Relaxed structures: Bi(0001) on MoN(10−10) (δ-MoN structure)

The metal film is strained to fit the substrate, and the learned potential PET-MAD placed it. DFT then relaxed the substrate's upper half and the film's two nearest planes, with the rest of the film rigid.

The strained film alone (42 Bi atoms), relaxed in r2SCAN+rVV10:
42
Lattice="-11.4469 0 0 5.7234 -11.2597 0 0 0 31.7332" pbc="T T F"
Bi -5.421 -10.227 16.398
Bi -1.341 -8.61 16.396
Bi 2.746 -7.002 16.389
Bi -4.606 -5.396 16.391
Bi -0.52 -3.793 16.397
Bi -7.881 -2.179 16.391
Bi -3.792 -0.567 16.393
Bi 3.484 -9.655 17.963
Bi -3.877 -8.046 17.969
Bi 0.215 -6.446 17.975
Bi -7.148 -4.835 17.963
Bi -3.057 -3.225 17.967
Bi -10.415 -1.622 17.972
Bi -6.329 -0.009 17.964
Bi -3.227 -10.516 20.378
Bi 0.862 -8.907 20.378
Bi -6.497 -7.299 20.378
Bi -2.409 -5.69 20.378
Bi 1.679 -4.082 20.378
Bi -5.679 -2.473 20.378
Bi -1.591 -0.865 20.378
Bi -5.679 -9.98 21.991
Bi -1.591 -8.371 21.991
Bi 2.497 -6.763 21.991
Bi -4.862 -5.154 21.991
Bi -0.774 -3.546 21.991
Bi -8.132 -1.937 21.991
Bi -4.044 -0.329 21.991
Bi -0.774 -11.052 24.389
Bi 3.314 -9.444 24.389
Bi -4.044 -7.835 24.389
Bi 0.044 -6.226 24.389
Bi -7.315 -4.618 24.389
Bi -3.227 -3.009 24.389
Bi -10.585 -1.401 24.389
Bi -3.227 -10.516 26.002
Bi 0.862 -8.907 26.002
Bi -6.497 -7.299 26.002
Bi -2.409 -5.69 26.002
Bi 1.679 -4.082 26.002
Bi -5.679 -2.473 26.002
Bi -1.591 -0.865 26.002

The substrate's slab alone (64 Mo and 64 N atoms), relaxed in r2SCAN+rVV10:
128
Lattice="-11.4469 0 0 5.7234 -11.2597 0 0 0 31.7332" pbc="T T F"
N -7.148 -7.064 5.5
N -1.424 -7.064 5.5
N -7.148 -1.434 5.5
N -1.424 -1.434 5.5
N -1.422 -9.876 5.604
N 4.302 -9.876 5.604
N -4.287 -7.074 5.59
N 1.436 -7.074 5.59
N -7.145 -4.247 5.604
N -1.422 -4.247 5.604
N -10.011 -1.444 5.59
N -4.287 -1.444 5.59
Mo -2.812 -8.435 6.243
Mo 2.911 -8.435 6.243
Mo -8.539 -5.682 6.24
Mo -5.752 -5.687 6.238
Mo -2.816 -5.682 6.24
Mo -0.028 -5.687 6.238
Mo -8.536 -2.805 6.243
Mo -2.812 -2.805 6.243
Mo -8.539 -0.052 6.24
Mo -5.752 -0.058 6.238
Mo -2.816 -0.052 6.24
Mo -0.028 -0.058 6.238
Mo -5.762 -8.437 6.262
Mo -0.039 -8.437 6.262
Mo -5.762 -2.807 6.262
Mo -0.039 -2.807 6.262
N -4.288 -9.869 6.772
N 1.435 -9.869 6.772
N -4.288 -4.239 6.772
N 1.435 -4.239 6.772
N -2.849 -7.098 7.829
N 2.875 -7.098 7.829
N -5.728 -7.012 7.83
N -0.004 -7.012 7.83
N -8.572 -1.468 7.829
N -2.849 -1.468 7.829
N -5.728 -1.382 7.83
N -0.004 -1.382 7.83
Mo -4.236 -11.251 8.526
Mo 1.488 -11.251 8.526
Mo -4.334 -8.477 8.55
Mo 1.39 -8.477 8.55
Mo -4.236 -5.621 8.526
Mo 1.488 -5.621 8.526
Mo -4.334 -2.847 8.55
Mo 1.39 -2.847 8.55
Mo -1.493 -11.239 8.553
Mo 4.231 -11.239 8.553
Mo -7.099 -8.467 8.59
Mo -1.375 -8.467 8.59
Mo -7.216 -5.609 8.553
Mo -1.493 -5.609 8.553
Mo -7.099 -2.837 8.59
Mo -1.375 -2.837 8.59
N -5.723 -9.984 9.42
N 0 -9.984 9.42
N -2.862 -9.806 9.421
N 2.862 -9.806 9.421
N -5.723 -4.354 9.42
N 0 -4.354 9.42
N -8.585 -4.176 9.421
N -2.862 -4.176 9.421
N -4.283 -7.028 10.233
N 1.44 -7.028 10.233
N -10.007 -1.399 10.233
N -4.283 -1.399 10.233
N -7.153 -7.023 10.267
N -1.429 -7.023 10.267
N -7.153 -1.393 10.267
N -1.429 -1.393 10.267
Mo -5.704 -8.457 11.071
Mo 0.019 -8.457 11.071
Mo -2.869 -8.427 11.131
Mo 2.854 -8.427 11.131
Mo -5.711 -5.687 11.133
Mo 0.013 -5.687 11.133
Mo -8.592 -2.797 11.131
Mo -5.704 -2.827 11.071
Mo -2.869 -2.797 11.131
Mo 0.019 -2.827 11.071
Mo -5.711 -0.057 11.133
Mo 0.013 -0.057 11.133
Mo -2.869 -5.658 11.154
Mo 2.855 -5.658 11.154
Mo -8.592 -0.028 11.154
Mo -2.869 -0.028 11.154
N -4.298 -9.854 11.845
N -1.42 -9.855 11.838
N 1.426 -9.854 11.845
N 4.303 -9.855 11.838
N -7.143 -4.225 11.838
N -4.298 -4.224 11.845
N -1.42 -4.225 11.838
N 1.426 -4.224 11.845
N -2.859 -7.023 12.909
N 2.864 -7.023 12.909
N -8.582 -1.394 12.909
N -2.859 -1.394 12.909
Mo -4.334 -11.216 13.438
Mo -1.386 -11.211 13.435
Mo 1.389 -11.216 13.437
Mo 4.338 -11.211 13.435
Mo -7.113 -8.467 13.409
Mo -4.33 -8.463 13.422
Mo -1.39 -8.467 13.409
Mo 1.394 -8.463 13.422
Mo -7.109 -5.581 13.435
Mo -4.334 -5.586 13.438
Mo -1.386 -5.581 13.435
Mo 1.389 -5.586 13.438
Mo -7.113 -2.837 13.409
Mo -4.33 -2.833 13.422
Mo -1.39 -2.837 13.409
Mo 1.393 -2.833 13.422
N -2.857 -9.81 14.082
N 2.866 -9.81 14.082
N -5.723 -7.03 14.061
N 0.001 -7.03 14.061
N -8.581 -4.181 14.082
N -2.857 -4.181 14.082
N -5.723 -1.4 14.061
N 0.001 -1.4 14.061
N -5.722 -9.841 14.177
N 0.001 -9.841 14.177
N -5.723 -4.211 14.177
N 0.001 -4.211 14.177

The strained film alone (42 Bi atoms), relaxed in r2SCAN+rVV10:
42
Lattice="-11.4469 0 0 5.7234 -11.2597 0 0 0 31.7332" pbc="T T F"
Bi -5.762 -11.069 16.224
Bi -1.674 -9.461 16.224
Bi 2.414 -7.852 16.224
Bi -4.945 -6.244 16.224
Bi -0.857 -4.635 16.224
Bi -8.215 -3.027 16.224
Bi -4.127 -1.418 16.224
Bi 3.147 -10.512 17.794
Bi -4.211 -8.903 17.794
Bi -0.123 -7.295 17.794
Bi -7.482 -5.686 17.794
Bi -3.394 -4.078 17.794
Bi 0.694 -2.469 17.794
Bi -6.664 -0.861 17.794
Bi 0.488 -9.682 20.255
Bi -6.87 -8.073 20.255
Bi -2.782 -6.465 20.255
Bi 1.306 -4.856 20.255
Bi -6.053 -3.248 20.255
Bi -1.965 -1.639 20.255
Bi -9.323 -0.031 20.255
Bi 5.394 -10.754 21.868
Bi -1.965 -9.146 21.868
Bi 2.124 -7.537 21.868
Bi -5.235 -5.929 21.868
Bi -1.147 -4.32 21.868
Bi -8.506 -2.712 21.868
Bi -4.417 -1.103 21.868
Bi 2.941 -10.218 24.266
Bi -4.417 -8.61 24.266
Bi -0.329 -7.001 24.266
Bi -7.688 -5.393 24.266
Bi -3.6 -3.784 24.266
Bi 0.488 -2.176 24.266
Bi -6.87 -0.567 24.266
Bi 0.488 -9.682 25.879
Bi -6.87 -8.073 25.879
Bi -2.782 -6.465 25.879
Bi 1.306 -4.856 25.879
Bi -6.053 -3.248 25.879
Bi -1.965 -1.639 25.879
Bi -9.323 -0.031 25.879
